Relaxed structures from a DFT study of these cases:
- Mo (Im-3m)
- pseudomorphic Mo on Ru(0001)

They can include metastable forms and reference structures, such as a clean host or a free molecule. Learned potentials proposed many of the starting structures, and made any amorphous part.

Whole layers (MoRu8), relaxed in r2SCAN+rVV10 with the first 2 atoms held:
9
Lattice="2.6966 0 0 1.3483 2.3353 0 0 0 36.9" pbc="T T F"
Ru 0 0 2
Ru 2.697 1.557 4.127
Ru 2.697 0.001 6.24
Ru 2.697 1.559 8.379
Ru 2.697 0.003 10.516
Ru 2.697 1.561 12.633
Ru 2.697 0.005 14.737
Ru 2.697 1.563 16.918
Mo 2.697 0.008 19.059

Whole layers (MoRu8), relaxed in r2SCAN+rVV10 with the first 2 atoms held:
9
Lattice="2.6966 0 0 1.3483 2.3353 0 0 0 36.9" pbc="T T F"
Ru 0 0 2
Ru 2.697 1.557 4.127
Ru 1.348 2.335 6.242
Ru 2.697 1.556 8.374
Ru 1.348 2.334 10.516
Ru 2.697 1.555 12.642
Ru 1.348 2.334 14.728
Ru 2.697 1.556 16.931
Mo 1.348 0.778 19.099

Whole layers (MoRu8), relaxed in PBEsol with the first 2 atoms held:
9
Lattice="2.6911 0 0 1.3456 2.3306 0 0 0 36.8247" pbc="T T F"
Ru 0 0 1.996
Ru 2.691 1.554 4.118
Ru 0 0 6.228
Ru 2.691 1.553 8.364
Ru 1.346 2.33 10.497
Ru 2.691 1.553 12.611
Ru 0 0 14.714
Ru 2.691 1.554 16.888
Mo 2.691 0.001 19.022

Whole layers (MoRu8), relaxed in rev-vdW-DF2 with the first 2 atoms held:
9
Lattice="2.7103 0 0 1.3552 2.3472 0 0 0 37.0874" pbc="T T F"
Ru 0 0 2.01
Ru 2.71 1.565 4.148
Ru 1.355 2.346 6.272
Ru 2.71 1.563 8.422
Ru 1.355 2.345 10.57
Ru 2.71 1.562 12.698
Ru 1.355 2.345 14.816
Ru 2.71 1.563 17.007
Mo 1.355 2.346 19.152

Whole layers (MoRu8), relaxed in RPBE with the first 2 atoms held:
9
Lattice="2.7344 0 0 1.3672 2.3681 0 0 0 37.4173" pbc="T T F"
Ru 0 0 2.028
Ru 2.734 1.579 4.184
Ru 2.734 0.003 6.326
Ru 2.734 1.584 8.495
Ru 2.734 0.008 10.662
Ru 2.734 1.589 12.808
Ru 2.734 0.012 14.942
Ru 2.734 1.592 17.159
Mo 2.734 0.014 19.314

Whole layers (Mo2Ru8), relaxed in r2SCAN+rVV10 with the first 2 atoms held:
10
Lattice="2.6966 0 0 1.3483 2.3353 0 0 0 36.9" pbc="T T F"
Ru 0 0 2
Ru 2.697 1.557 4.127
Ru 1.348 2.335 6.243
Ru 2.697 1.556 8.381
Ru 1.348 2.335 10.509
Ru 2.697 1.558 12.637
Ru 1.348 2.335 14.751
Ru 2.697 1.563 16.896
Mo 1.348 2.326 19.108
Mo 1.348 1.13 21.505

Whole layers (Mo2Ru8), relaxed in r2SCAN+rVV10 with the first 2 atoms held:
10
Lattice="2.6966 0 0 1.3483 2.3353 0 0 0 36.9" pbc="T T F"
Ru 0 0 2
Ru 2.697 1.557 4.127
Ru 1.348 2.335 6.241
Ru 2.697 1.557 8.38
Ru 1.348 2.333 10.511
Ru 2.697 1.553 12.635
Ru 1.348 2.328 14.75
Ru 2.697 1.558 16.898
Mo 1.348 2.333 19.103
Mo 2.697 1.186 21.5

Whole layers (Mo2Ru8), relaxed in PBEsol with the first 2 atoms held:
10
Lattice="2.6911 0 0 1.3456 2.3306 0 0 0 36.8247" pbc="T T F"
Ru 0 0 1.996
Ru 2.691 1.554 4.118
Ru 1.346 2.33 6.23
Ru 2.691 1.553 8.366
Ru 1.346 2.328 10.494
Ru 2.691 1.55 12.615
Ru 1.346 2.323 14.729
Ru 2.692 1.553 16.873
Mo 1.346 2.328 19.067
Mo 2.691 1.24 21.452

Whole layers (Mo2Ru8), relaxed in rev-vdW-DF2 with the first 2 atoms held:
10
Lattice="2.7103 0 0 1.3552 2.3472 0 0 0 37.0874" pbc="T T F"
Ru 0 0 2.01
Ru 2.71 1.565 4.148
Ru 1.355 2.347 6.273
Ru 2.71 1.565 8.424
Ru 1.355 2.346 10.566
Ru 2.71 1.561 12.701
Ru 1.355 2.341 14.829
Ru 2.71 1.565 16.989
Mo 2.71 0.001 19.196
Mo 2.71 1.219 21.589

Whole layers (Mo2Ru8), relaxed in RPBE with the first 2 atoms held:
10
Lattice="2.7344 0 0 1.3672 2.3681 0 0 0 37.4173" pbc="T T F"
Ru 0 0 2.028
Ru 2.734 1.579 4.184
Ru 1.367 2.367 6.328
Ru 2.734 1.577 8.497
Ru 1.367 2.363 10.658
Ru 2.734 1.571 12.811
Ru 1.367 2.356 14.956
Ru 2.734 1.573 17.137
Mo 1.367 2.361 19.359
Mo 2.734 1.212 21.768

Whole layers (Mo3Ru8), relaxed in r2SCAN+rVV10 with the first 2 atoms held:
11
Lattice="2.6966 0 0 1.3483 2.3353 0 0 0 36.9" pbc="T T F"
Ru 0 0 2
Ru 2.697 1.557 4.127
Ru 2.697 0.002 6.242
Ru 2.697 1.561 8.38
Ru 2.697 0.006 10.512
Ru 2.697 1.564 12.637
Ru 2.697 0.007 14.75
Ru 2.697 1.571 16.893
Mo 2.697 0.03 19.11
Mo 2.697 1.267 21.564
Mo 1.348 1.415 23.948

Whole layers (Mo3Ru8), relaxed in r2SCAN+rVV10 with the first 2 atoms held:
11
Lattice="2.6966 0 0 1.3483 2.3353 0 0 0 36.9" pbc="T T F"
Ru 0 0 2
Ru 2.697 1.557 4.127
Ru 2.697 0.001 6.241
Ru 2.697 1.558 8.379
Ru 2.697 0.003 10.512
Ru 2.697 1.557 12.635
Ru 1.348 2.335 14.746
Ru 2.697 1.562 16.897
Mo 1.348 2.329 19.098
Mo 2.697 1.236 21.556
Mo 1.348 0.018 23.931

Whole layers (Mo3Ru8), relaxed in r2SCAN+rVV10 with the first 2 atoms held:
11
Lattice="2.6966 0 0 1.3483 2.3353 0 0 0 36.9" pbc="T T F"
Ru 0 0 2
Ru 2.697 1.557 4.127
Ru 1.349 2.335 6.241
Ru 2.699 1.556 8.38
Ru 1.353 2.335 10.512
Ru 2.7 1.556 12.636
Ru 1.35 2.333 14.749
Ru 2.7 1.556 16.894
Mo 0.027 0.004 19.101
Mo 2.21 1.357 21.549
Mo 2.97 2.136 23.916

Whole layers (Mo3Ru8), relaxed in PBEsol with the first 2 atoms held:
11
Lattice="2.6911 0 0 1.3456 2.3306 0 0 0 36.8247" pbc="T T F"
Ru 0 0 1.996
Ru 2.691 1.554 4.118
Ru 2.691 0 6.23
Ru 2.691 1.555 8.366
Ru 2.692 0.002 10.495
Ru 2.69 1.556 12.615
Ru 2.688 0.002 14.729
Ru 2.689 1.556 16.87
Mo 0.018 0.006 19.066
Mo 2.252 1.357 21.497
Mo 3.09 2.064 23.847

Whole layers (Mo3Ru8), relaxed in rev-vdW-DF2 with the first 2 atoms held:
11
Lattice="2.7103 0 0 1.3552 2.3472 0 0 0 37.0874" pbc="T T F"
Ru 0 0 2.01
Ru 2.71 1.565 4.148
Ru 2.71 0 6.273
Ru 2.71 1.566 8.423
Ru 2.711 0.003 10.566
Ru 2.71 1.568 12.701
Ru 2.708 0.003 14.828
Ru 2.709 1.568 16.985
Mo 0.02 0.006 19.192
Mo 2.256 1.372 21.635
Mo 3.084 2.081 23.998

Whole layers (Mo3Ru8), relaxed in RPBE with the first 2 atoms held:
11
Lattice="2.7344 0 0 1.3672 2.3681 0 0 0 37.4173" pbc="T T F"
Ru 0 0 2.028
Ru 2.734 1.579 4.184
Ru 0 0 6.328
Ru 2.735 1.579 8.496
Ru 0.003 0.001 10.658
Ru 2.736 1.58 12.81
Ru 2.734 0 14.953
Ru 2.736 1.579 17.133
Mo 0.022 0.003 19.356
Mo 2.28 1.379 21.822
Mo 3.105 2.11 24.195

Whole layers (MoRu8), relaxed in r2SCAN+rVV10 with the first 2 atoms held:
9
Lattice="2.6966 0 0 1.3483 2.3353 0 0 0 36.9" pbc="T T F"
Ru 0 0 2
Ru 2.697 1.557 4.127
Ru 0 0 6.239
Ru 2.697 1.557 8.381
Ru 2.697 0.001 10.518
Ru 2.697 1.558 12.63
Ru 2.697 0.001 14.742
Mo 2.697 1.558 17.042
Ru 2.697 0.001 19.114

Whole layers (MoRu8), relaxed in r2SCAN+rVV10 with the first 2 atoms held:
9
Lattice="2.6966 0 0 1.3483 2.3353 0 0 0 36.9" pbc="T T F"
Ru 0 0 2
Ru 2.697 1.557 4.127
Ru 2.697 0.002 6.239
Ru 2.697 1.561 8.374
Ru 2.697 0.007 10.52
Ru 2.697 1.565 12.631
Ru 2.697 0.009 14.732
Mo 2.697 1.57 17.057
Ru 1.348 0.792 19.152

Whole layers (MoRu8), relaxed in PBEsol with the first 2 atoms held:
9
Lattice="2.6911 0 0 1.3456 2.3306 0 0 0 36.8247" pbc="T T F"
Ru 0 0 1.996
Ru 2.691 1.554 4.118
Ru 0 0 6.228
Ru 2.691 1.554 8.367
Ru 0 0 10.5
Ru 2.691 1.554 12.611
Ru 0 0 14.72
Mo 2.691 1.554 17.012
Ru 0 0 19.078

Whole layers (MoRu8), relaxed in rev-vdW-DF2 with the first 2 atoms held:
9
Lattice="2.7103 0 0 1.3552 2.3472 0 0 0 37.0874" pbc="T T F"
Ru 0 0 2.01
Ru 2.71 1.565 4.148
Ru 1.355 2.347 6.271
Ru 2.71 1.564 8.424
Ru 1.355 2.346 10.571
Ru 2.71 1.564 12.696
Ru 1.355 2.346 14.821
Mo 2.71 1.563 17.123
Ru 1.355 2.345 19.203

Whole layers (MoRu8), relaxed in RPBE with the first 2 atoms held:
9
Lattice="2.7344 0 0 1.3672 2.3681 0 0 0 37.4173" pbc="T T F"
Ru 0 0 2.028
Ru 2.734 1.579 4.184
Ru 0 0 6.327
Ru 2.734 1.579 8.499
Ru 2.734 0.001 10.666
Ru 2.734 1.58 12.809
Ru 2.734 0.002 14.952
Mo 2.734 1.581 17.277
Ru 2.734 0.003 19.366
